Relaxed structures: amorphous Si95B5 oxynitride with 54% N

A learned potential made each cell by melting and quenching, and DFT then relaxed it at 0 K.

A cell of the glass, with its volume free (B2N32O27Si36), relaxed in r2SCAN+rVV10:
97
Lattice="10.3439 0 0 0 10.3439 0 0 0 10.3439" pbc="T T T"
N 7.124 4.552 0.152
Si 7.651 8.504 0.351
Si 0.163 9.389 0.428
Si 7.948 6.03 0.541
N 8.832 9.732 0.529
Si 2.549 3.989 0.825
O 9.414 5.441 0.844
N 4.257 7.354 0.794
Si 4.845 9.016 0.873
Si 8.484 1.035 0.984
N 3.538 10.26 1.037
Si 3.928 1.636 1.074
O 2.503 2.4 1.142
O 1.353 4.785 1.523
O 7.018 0.998 1.648
N 7.717 7.37 1.697
N 4.016 4.546 1.782
O 0.883 9.51 1.852
O 9.544 1.535 2.121
Si 10.319 5.262 2.159
Si 4.076 6.252 2.183
N 5.559 9.36 2.4
Si 2.33 10.016 2.359
N 4.724 1.898 2.592
Si 5.926 0.691 2.815
O 2.634 6.372 3.011
N 10.275 6.865 3.072
Si 4.541 3.521 3.174
N 5.387 6.641 3.221
O 2.045 1.002 3.257
N 9.739 4.1 3.257
Si 8.452 7.318 3.267
Si 9.315 2.445 3.449
Si 1.508 7.368 3.599
N 2.516 8.805 3.565
Si 5.841 8.268 3.67
O 7.71 2.236 3.81
N 5.982 4.005 3.952
N 7.917 5.931 4.035
Si 6.246 5.625 4.31
N 7.5 8.451 4.271
O 5.94 0.377 4.422
O 3.408 3.798 4.357
Si 9.033 4.834 4.65
Si 1.405 1.148 4.734
B 7.034 3.185 4.678
N 10.228 2.01 4.83
O 4.822 8.391 4.971
Si 3.238 8.556 5.085
O 8.011 3.871 5.437
N 0.56 10.102 5.376
N 1.692 7.4 5.465
N 2.61 1.778 5.79
O 5.792 6.065 5.847
Si 6.436 0.785 5.885
O 6.362 2.444 5.85
Si 3.085 3.442 5.925
N 10.019 5.238 5.913
Si 7.966 8.879 5.925
Si 9.691 0.875 6.022
O 9.41 8.136 6.044
N 8.073 0.274 6.076
Si 0.6 8.664 6.245
O 3.14 9.596 6.277
Si 1.129 5.893 6.455
N 2.301 4.75 6.733
Si 3.474 0.732 6.877
N 5.189 0.848 7.105
Si 6.405 6.799 7.159
N 6.916 8.48 7.205
N 4.133 3.414 7.291
Si 5.556 2.572 7.364
O 7.743 5.928 7.44
O 10.297 1.12 7.537
Si 9.273 5.425 7.498
N 0.286 6.382 7.903
N 1.028 8.925 7.867
O 2.626 0.793 8.264
Si 3.154 4.681 8.314
Si 1.09 0.243 8.353
N 5.347 7.347 8.416
O 9.187 4.122 8.492
N 6.567 3.109 8.561
B 6.142 8.518 8.556
N 2.7 6.617 8.792
Si 1.222 7.442 8.814
N 4.572 5.035 9.325
Si 8.02 3.445 9.384
Si 4.219 6.681 9.511
O 2.279 4.003 9.552
O 8.025 7.207 9.699
O 0.744 0.284 9.917
Si 5.633 3.862 9.855
N 6.158 9.13 9.971
O 8.572 2.111 10.122
O 4.85 2.458 10.338
O 0.591 7.913 10.252

A cell of the glass, with its volume free (B2N32O27Si36), relaxed in r2SCAN+rVV10:
97
Lattice="10.2769 0 0 0 10.2769 0 0 0 10.2769" pbc="T T T"
Si 4.846 5.676 0.05
B 3.071 3.512 0.109
Si 0.393 3.725 0.197
Si 0.808 8.806 0.185
N 5.896 0.674 0.35
N 8.267 5.712 0.555
N 4.172 2.733 0.67
N 0.641 5.341 0.789
N 2.048 7.665 0.809
N 9.678 8.082 0.849
Si 8.237 8.986 0.822
O 7.402 2.836 0.948
Si 7.257 4.569 1.046
O 1.652 10.004 0.982
Si 2.13 6.02 1.159
Si 9.566 6.386 1.283
N 8.42 0.342 1.401
N 10.153 2.753 1.419
O 5.056 6.544 1.378
Si 8.708 1.949 1.673
N 6.782 8.763 1.736
Si 6.695 0.245 1.921
Si 2.533 8.937 1.909
O 4.14 8.924 1.906
Si 5.393 7.942 2.197
Si 3.771 2.516 2.342
N 2.311 3.336 2.574
O 6.776 4.768 2.582
O 2.677 5.902 2.718
O 3.437 1.004 2.827
O 9.667 6.515 2.915
Si 0.609 2.92 2.969
O 8.755 2.489 3.244
N 6.521 1.098 3.315
O 4.8 3.349 3.299
O 0.764 1.398 3.522
N 1.914 9.208 3.523
Si 2.312 4.616 3.71
Si 2.16 0.624 3.778
O 5.445 7.739 3.783
Si 6.006 4.248 3.901
N 0.618 4.358 3.988
Si 7.608 1.896 4.295
Si 10.063 5.814 4.317
O 9.599 9.111 4.434
Si 0.83 8.604 4.722
O 5.545 5.499 4.838
N 7.022 3.398 5.003
O 3.183 4.467 5.085
O 8.656 5.632 5.122
N 0.848 6.903 5.145
Si 4.981 7 5.122
O 3.378 7.081 5.203
O 2.462 1.117 5.269
O 7.03 9.247 5.283
N 8.575 1.127 5.52
Si 8.549 9.703 5.509
O 4.559 10.07 5.717
Si 8.063 4.378 5.961
O 4.449 2.371 6.22
Si 2.151 7.334 6.243
Si 3.661 0.963 6.342
N 1.577 8.979 6.328
Si 3.865 3.851 6.445
Si 5.872 9.417 6.4
N 9.416 3.526 6.619
N 5.381 7.77 6.652
Si 9.357 1.859 6.899
O 8.992 9.09 6.947
O 5.079 4.589 7.271
N 0.651 1.447 7.387
N 2.577 3.811 7.566
N 7.711 4.97 7.625
Si 1.382 10.148 7.614
N 6.172 0.15 7.76
N 2.846 6.771 7.768
N 2.914 0.804 7.905
Si 9.385 4.526 8.039
B 7.007 1.317 8.081
Si 4.483 7.502 8.08
N 8.438 1.137 8.192
Si 1.955 2.285 8.19
O 0.514 5.467 8.171
Si 6.326 4.222 8.307
Si 2.164 5.286 8.383
Si 8.912 9.726 8.45
N 6.325 2.517 8.592
N 0.366 9.457 8.921
O 5.24 6.43 8.99
O 4.692 8.788 9.1
O 9.51 3.601 9.344
Si 6.034 9.746 9.356
N 7.681 9.052 9.467
N 1.834 3.007 9.812
N 5.966 4.4 10.103
N 3.151 5.095 10.181
Si 5.797 2.389 10.255

A cell of the glass, with its volume free (B2N32O27Si36), relaxed in r2SCAN+rVV10:
97
Lattice="10.47 0 0 0 10.47 0 0 0 10.47" pbc="T T T"
O 6.622 10.194 0.021
O 6.944 4.811 0.082
N 6.571 7.593 0.126
N 9.167 9.228 0.103
Si 0.371 8.826 0.306
O 1.541 2.733 0.496
Si 8.528 4.886 0.52
N 8.95 6.536 0.623
O 2.605 6.697 0.581
Si 8.132 8.027 0.855
O 2.954 0.301 1.176
O 8.223 1.108 1.213
O 0.81 5.228 1.816
O 1.056 8.912 1.813
Si 2.238 5.995 1.986
Si 1.751 2.27 2.071
N 8.583 4.238 2.121
O 3.61 5.126 2.148
N 7.954 9.002 2.345
Si 2.164 9.987 2.451
Si 7.894 0.257 2.585
O 3.198 2.709 2.707
N 5.815 3.271 2.657
Si 10.199 4.395 2.757
N 0.431 2.943 2.907
N 1.342 0.84 2.951
Si 4.213 3.916 3.016
Si 7.193 4.234 3.086
N 1.886 6.862 3.444
O 9.434 7.235 3.384
N 6.458 0.505 3.616
O 6.708 5.694 3.588
N 9.034 0.869 3.665
Si 0.1 1.583 3.823
O 4.562 7.165 3.827
N 3.057 9.438 3.82
Si 6.062 2.097 3.896
Si 8.48 8.451 3.87
Si 0.31 6.681 4.148
Si 3.104 7.763 4.218
N 10.273 5.054 4.253
O 7.388 3.21 4.55
N 4.446 4.584 4.64
Si 5.414 6.029 4.578
O 7.024 8.584 4.7
O 4.923 2.1 5.035
N 9.567 9.181 5.013
Si 6.425 10.038 5.173
Si 9.17 0.332 5.3
N 10.391 1.544 5.601
Si 3.285 9.802 5.554
N 0.147 6.856 5.848
Si 4.567 3.434 5.932
Si 10.005 5.274 5.902
N 2.976 8.093 5.896
O 5.984 6.514 6.006
N 4.939 10.111 6.055
N 7.674 0.337 6.159
N 8.316 5.203 6.247
O 2.449 0.538 6.277
Si 7.565 3.702 6.261
Si 9.853 8.26 6.453
O 2.832 5.741 6.578
O 6.003 3.739 6.711
N 0.49 4.18 6.764
N 3.205 3.09 6.925
Si 7.368 6.496 6.891
B 2.853 7.104 6.933
Si 10.336 2.585 6.993
O 8.34 7.768 6.983
N 8.538 2.677 7.207
Si 2.146 4.442 7.313
N 0.311 9.096 7.474
Si 7.673 1.236 7.616
Si 2.519 1.561 7.598
Si 5.041 0.044 7.766
O 6.093 1.283 7.993
N 0.998 2.237 8.318
N 2.678 7.411 8.329
O 6.887 6.105 8.358
O 5.672 9.134 8.376
N 3.581 0.575 8.632
Si 1.226 8.345 8.594
O 8.502 0.799 8.937
N 2.143 4.724 9.039
Si 2.986 6.183 9.54
O 4.609 5.892 9.616
Si 0.971 3.598 9.671
Si 6.203 6.082 9.806
N 0.418 7.335 9.819
N 1.523 9.584 9.786
N 9.988 4.662 9.993
Si 5.733 8.938 10
Si 3.051 10.172 10.094
B 10.078 6.247 10.193
Si 8.2 0.137 10.362
O 4.194 9.04 10.425

A cell of the glass, with its volume free (B2N32O29Si37), relaxed in r2SCAN+rVV10:
100
Lattice="10.6735 0 0 0 10.6735 0 0 0 10.6735" pbc="T T T"
N 1.174 1.279 0.126
Si 4.325 6.258 0.107
Si 8.068 10.039 0.063
O 9.562 10.62 0.116
N 5.122 9.972 0.268
N 0.9 8.915 0.479
Si 10.607 2.463 0.647
Si 6.926 7.957 0.594
Si 2.604 8.731 0.633
Si 8.758 5.585 0.7
N 10.289 6.223 0.711
O 3.076 7.15 0.826
N 3.172 3.134 0.905
N 5.708 2.096 1.004
N 5.214 5.07 0.985
Si 4.756 3.473 1.331
N 7.56 6.642 1.352
O 7.423 9.413 1.425
O 0.724 3.555 1.56
N 7.992 4.253 1.64
O 9.502 1.976 1.723
Si 6.677 5.337 1.923
N 3.081 9.708 1.976
Si 4.839 9.688 1.959
Si 2.151 3.314 2.272
O 5.553 8.31 2.532
Si 8.569 2.964 2.634
Si 5.859 1.755 2.686
N 4.879 0.39 3.016
O 2.314 1.825 2.97
N 5.041 3.223 3.043
Si 3.082 0.384 3.137
O 7.403 1.867 3.131
O 2.468 4.636 3.171
N 6.153 5.663 3.504
O 3.863 7.011 3.709
Si 5.468 7.227 3.804
N 9.25 3.703 3.986
O 9.18 10.235 3.966
Si 5.427 4.296 4.263
Si 2.988 5.752 4.26
B 9.766 9.021 4.299
O 0.432 8.79 4.463
O 8.938 7.972 4.606
O 2.532 10.655 4.614
B 8.758 4.631 4.726
O 1.785 6.57 4.907
N 4.106 4.921 5.223
N 6.267 7.705 5.249
Si 8.566 0.204 5.346
N 6.11 3.533 5.647
N 8.17 5.546 5.553
Si 7.907 7.223 5.557
Si 1.148 7.878 5.607
O 4.524 9.552 5.632
O 8.193 1.739 5.677
O 7.161 10.079 5.687
Si 3.117 10.206 6.045
Si 5.931 9.114 6.215
O 9.999 10.656 6.196
Si 7.233 2.682 6.585
Si 4.963 4.437 6.594
O 0.137 7.066 6.597
N 2.099 8.92 6.702
O 3.529 0.792 7.014
Si 7.515 5.467 7.193
N 7.975 7.169 7.336
O 5.875 5.538 7.383
O 2.063 5.332 7.525
N 6.287 1.599 7.605
N 4.112 3.472 7.67
N 8.014 3.853 7.661
Si 9.858 0.007 7.802
Si 0.657 6.126 7.822
Si 4.526 1.796 7.89
N 5.841 8.959 8.014
N 8.334 9.932 7.981
O 9.121 1.455 8.243
O 10.32 4.963 8.208
Si 7.583 0.762 8.425
Si 7.551 8.474 8.354
Si 1.732 8.861 8.423
Si 2.934 4.388 8.53
N 0.557 10.153 8.694
Si 9.153 4.108 8.949
N 0.924 7.361 8.986
O 2.032 3.22 9.201
N 4.137 1.467 9.544
Si 4.845 8.886 9.519
N 3.101 9.01 9.526
O 3.601 5.447 9.568
O 8.308 5.208 9.816
N 7.114 0.612 10.008
O 9.861 3.146 10.049
N 7.952 8.457 9.987
Si 2.652 2.143 10.275
N 5.447 7.492 10.38
Si 0.441 10.434 10.408
Si 5.496 0.921 10.517
Si 0.311 7.396 10.565

A cell of the glass, with its volume free (B2N34O28Si38), relaxed in r2SCAN+rVV10:
102
Lattice="10.6606 0 0 0 10.6606 0 0 0 10.6606" pbc="T T T"
Si 4.997 6.078 0.065
O 0.04 8.15 0.102
O 1.132 5.73 0.193
O 4.963 10.349 0.588
O 6.963 1.327 0.729
N 5.744 4.642 0.743
N 0.474 3.053 0.944
Si 4.624 3.279 0.891
N 2.926 3.722 1.057
Si 2.385 5.351 1.147
N 3.7 6.43 1.135
N 0.423 10.344 1.283
N 8.217 6.693 1.522
B 1.841 2.828 1.571
O 8.333 3.989 1.651
Si 7.21 5.176 1.715
O 2.198 8.507 1.852
Si 9.829 3.452 2.092
Si 4.899 9.918 2.152
Si 6.501 1.546 2.263
N 4.968 2.338 2.26
Si 3.357 7.547 2.433
Si 0.756 9.049 2.41
N 4.958 8.27 2.506
Si 0.365 0.865 2.568
N 1.873 1.863 2.644
O 1.931 5.805 2.664
N 9.646 1.892 2.816
N 10.496 7.63 2.805
O 3.625 10.533 2.889
O 6.234 10.642 2.891
O 10.382 4.697 3.02
Si 8.797 7.425 3.047
N 6.591 5.807 3.179
Si 0.5 6.086 3.401
Si 6.16 7.48 3.439
N 7.015 2.451 3.612
N 7.536 8.502 3.551
N 0.557 10.211 3.72
Si 3.067 1.127 3.751
Si 5.306 2.845 3.891
O 2.961 7.64 4.044
Si 8.534 1.779 4.189
O 4.742 4.333 4.232
O 8.961 6.51 4.439
Si 7.139 9.904 4.513
Si 5.882 5.385 4.679
N 8.309 0.296 4.831
N 4.32 1.847 4.782
N 5.586 7.013 5.013
O 9.19 2.944 5.08
N 0.829 6.33 5.102
N 2.403 0.586 5.239
Si 2.151 7.46 5.43
Si 1.012 10.335 5.38
N 5.918 9.603 5.74
Si 9.897 6.457 5.795
O 6.629 4.568 5.863
N 1.332 8.827 6.123
Si 3.537 1.362 6.241
Si 5.007 8.068 6.198
Si 9.902 3.54 6.342
O 0.84 3.552 6.292
O 0.165 0.572 6.475
N 9.244 5.084 6.617
N 3.441 7.32 6.579
N 9.769 7.696 6.993
Si 7.578 4.987 7.104
O 4.391 0.474 7.302
O 2.927 2.434 7.291
O 2.737 5.001 7.435
Si 1.911 3.651 7.512
Si 5.659 10.157 7.486
O 9.429 2.647 7.625
Si 0.614 8.395 7.631
N 7.177 6.506 7.705
O 8.756 0.181 7.942
N 5.378 8.523 7.852
Si 10.361 0.461 8.012
Si 3.005 6.48 8.041
Si 8.669 7.254 8.202
O 7.489 3.84 8.272
B 8.658 3.233 8.623
N 1.417 7.125 8.55
Si 5.876 7.164 8.701
N 0.337 9.682 8.725
O 1.138 3.701 8.949
N 6.428 0.152 8.971
N 4.394 6.277 9.077
Si 8.026 10.154 9.213
O 0.274 1.368 9.277
N 8.117 8.469 9.278
N 9.343 6.336 9.534
Si 0.153 2.858 9.932
O 9.214 3.252 9.854
Si 0.333 6.767 9.906
O 4.789 2.207 10.278
N 6.372 7.039 10.345
Si 5.721 0.865 10.363
Si 10.525 9.76 10.435
O 9.002 10.451 10.493
Si 8.094 7.198 10.551
